Relaxed point defects in PdSe2 (C2/c)

Each is one defect in a periodic cell, named by the atoms that it adds and removes. Nearby atoms may have rearranged, and its site needn't be the most stable one. Unless it was free, the lattice is the bulk crystal's, which may come from another functional.

One interstitial Zn atom (Pd16Se32Zn, charge +2), loosely relaxed in r2SCAN:
49
Lattice="3.8408 -8.3652 -5.5055 -3.8408 -8.3652 5.5055 -10.9517 0 0.003" pbc="T T T"
Zn -8.054 -10.405 -4.109
Se -4.552 -6.913 -3.068
Se 0.954 -4.831 -3.086
Se -4.532 -11.105 -3.043
Se 0.922 -9.028 -2.994
Pd -0.832 -11.494 -2.762
Pd -6.23 -9.302 -2.755
Pd -0.828 -7.303 -2.741
Pd -6.306 -5.183 -2.742
Se -2.567 -9.745 -2.454
Se -2.587 -5.609 -2.45
Se -8.107 -12.09 -2.369
Se -8.024 -7.594 -2.44
Se -0.92 -3.711 -0.394
Se -1 -15.969 -0.329
Se -6.415 -13.986 -0.318
Se -0.987 -11.827 -0.316
Se -6.472 -9.748 -0.307
Se -0.974 -7.674 -0.292
Se -6.443 -5.56 -0.303
Se -6.444 -1.394 -0.313
Pd -8.182 -15.665 -0.007
Pd -2.726 -13.57 -0.02
Pd -8.235 -11.473 0.019
Pd -2.743 -9.39 0.001
Pd -8.192 -7.292 0.013
Pd -2.769 -5.298 -0.002
Pd -8.199 -3.124 0.013
Pd -2.792 -0.959 0.001
Se -9.95 -0.653 0.248
Se -4.475 -15.298 0.323
Se -9.999 -13.189 0.334
Se -4.511 -11.098 0.3
Se -9.958 -9.031 0.308
Se -4.529 -6.984 0.279
Se -9.861 -4.963 0.302
Se -4.502 -2.756 0.3
Se -8.375 -11.116 2.462
Se -2.915 -9.024 2.452
Se -8.34 -6.987 2.467
Se -3.025 -4.974 2.453
Pd -4.639 -11.469 2.725
Pd -10.13 -9.402 2.748
Pd -4.677 -7.289 2.732
Pd -10.102 -5.315 2.743
Se -6.397 -9.737 3.05
Se -11.876 -7.671 3.041
Se -6.427 -5.556 3.033
Se -11.895 -11.825 3.059

One interstitial Zn atom (Pd16Se32Zn), loosely relaxed in r2SCAN:
49
Lattice="3.8408 -8.3652 -5.5055 -3.8408 -8.3652 5.5055 -10.9517 0 0.003" pbc="T T T"
Zn -8.05 -10.378 -4.143
Se -4.556 -6.926 -3.053
Se 0.953 -4.848 -3.078
Se -4.529 -11.132 -3.035
Se 0.917 -9.01 -2.991
Pd -0.836 -11.494 -2.758
Pd -6.222 -9.315 -2.757
Pd -0.843 -7.286 -2.74
Pd -6.306 -5.191 -2.739
Se -2.575 -9.747 -2.465
Se -8.014 -7.586 -2.452
Se -2.601 -5.586 -2.464
Se -8.09 -12.061 -2.388
Se -0.932 -3.706 -0.396
Se -1.045 -15.928 -0.327
Se -6.46 -13.961 -0.311
Se -1.018 -11.811 -0.313
Se -6.496 -9.715 -0.309
Se -1.017 -7.66 -0.298
Se -6.465 -5.551 -0.297
Se -6.487 -1.396 -0.315
Pd -8.189 -15.665 -0.002
Pd -2.723 -13.576 -0.022
Pd -8.224 -11.467 0.019
Pd -2.75 -9.401 0
Pd -8.188 -7.305 0.016
Pd -2.778 -5.278 -0.001
Pd -8.216 -3.14 0.009
Pd -2.789 -0.943 0.003
Se -9.884 -0.706 0.249
Se -4.472 -15.303 0.318
Se -9.963 -13.203 0.336
Se -4.485 -11.135 0.305
Se -9.936 -9.049 0.305
Se -4.492 -7.002 0.283
Se -9.814 -5.016 0.304
Se -4.458 -2.764 0.304
Se -8.372 -11.115 2.474
Se -2.917 -9.028 2.465
Se -8.336 -7.004 2.486
Se -3.017 -4.964 2.462
Pd -4.638 -11.471 2.732
Pd -10.136 -9.398 2.749
Pd -4.678 -7.28 2.734
Pd -10.09 -5.314 2.747
Se -11.899 -11.828 3.047
Se -6.392 -9.725 3.048
Se -11.883 -7.661 3.034
Se -6.425 -5.549 3.02
